Relaxed surfaces of FeNiSb2Zr2 (I-42d)

Miller indices refer to the conventional cell with roughly a = 6.0 Å, c = 12.1 Å. A slab's termination, or an adsorbate's site, needn't be the most stable one. Unless it was free, the lattice is the bulk crystal's, which may come from another functional.

A (102) slab (16 Fe, 16 Ni, 32 Sb and 32 Zr atoms), relaxed in r2SCAN+rVV10 with the first 24 atoms held:
96
Lattice="6.0732 0 0 0 17.1678 0 0 0 30.0643" pbc="T T F"
Zr 1.518 6.449 13.943
Sb 4.555 6.454 13.938
Zr 1.541 2.141 13.959
Sb 4.525 2.141 13.959
Ni 0 4.287 13.959
Fe 0 8.579 13.959
Zr 1.496 10.725 13.959
Sb 4.585 10.725 13.959
Fe 0 12.871 13.959
Zr 1.518 15.001 13.975
Sb 4.555 14.996 13.98
Ni 0 17.163 13.959
Fe 3.037 2.139 16.105
Sb 1.518 4.263 16.126
Zr 4.555 4.269 16.121
Ni 3.037 6.431 16.105
Sb 1.488 8.577 16.105
Zr 4.577 8.577 16.105
Ni 3.037 10.723 16.105
Sb 1.518 12.89 16.084
Zr 4.555 12.884 16.089
Fe 3.037 15.014 16.105
Sb 1.548 17.16 16.105
Zr 4.533 17.16 16.105
Sb 1.462 4.294 7.346
Sb 1.54 0.01 7.411
Sb 1.466 8.567 7.356
Sb 1.533 12.882 7.419
Zr 4.652 0.03 7.624
Zr 4.505 4.376 7.58
Zr 4.484 8.562 7.585
Zr 4.604 12.823 7.607
Ni 3.051 2.178 7.669
Fe 3.05 6.422 7.683
Fe 3.026 10.697 7.693
Ni 3.061 15.037 7.677
Fe 5.999 0.016 9.634
Zr 1.534 2.14 9.646
Zr 1.613 6.44 9.621
Zr 1.588 10.725 9.592
Fe 6.021 12.885 9.643
Zr 1.509 15.013 9.628
Sb 4.572 2.155 9.712
Ni 6.048 4.299 9.654
Sb 4.578 6.449 9.72
Ni 6.068 8.571 9.665
Sb 4.609 10.726 9.68
Sb 4.61 15.014 9.68
Sb 1.504 0.02 11.779
Zr 4.532 0.015 11.798
Fe 3.034 2.144 11.816
Sb 1.541 4.293 11.801
Zr 4.527 4.291 11.824
Fe 3.047 6.433 11.832
Sb 1.52 8.558 11.824
Zr 4.555 8.57 11.843
Ni 3.044 10.724 11.825
Sb 1.485 12.864 11.798
Zr 4.564 12.874 11.815
Ni 3.029 15.02 11.81
Zr 1.519 2.148 18.221
Sb 4.556 2.16 18.24
Fe 0.011 4.284 18.232
Zr 1.491 6.427 18.24
Fe 6.071 8.574 18.248
Zr 1.528 15.012 18.25
Ni 0.008 17.161 18.239
Sb 4.578 6.425 18.263
Zr 1.496 10.703 18.266
Sb 4.541 10.697 18.285
Ni 6.066 12.866 18.254
Sb 4.522 15.022 18.266
Sb 1.542 4.269 20.344
Ni 3.031 2.146 20.399
Zr 4.649 4.278 20.443
Ni 3.012 6.418 20.411
Sb 1.536 8.563 20.352
Zr 4.57 8.578 20.418
Fe 2.962 10.702 20.431
Sb 1.573 12.871 20.384
Zr 4.546 12.872 20.437
Fe 2.985 15.001 20.421
Sb 1.572 17.159 20.384
Zr 4.625 17.161 20.473
Fe 6.063 0.021 22.371
Fe 0.014 4.296 22.381
Ni 0.014 8.54 22.396
Zr 1.615 10.687 22.44
Ni 0.024 12.849 22.387
Zr 1.448 2.155 22.48
Zr 1.468 6.342 22.485
Zr 1.568 15.063 22.457
Sb 4.569 15.003 22.645
Sb 4.502 2.151 22.708
Sb 4.499 6.423 22.719
Sb 4.576 10.708 22.653
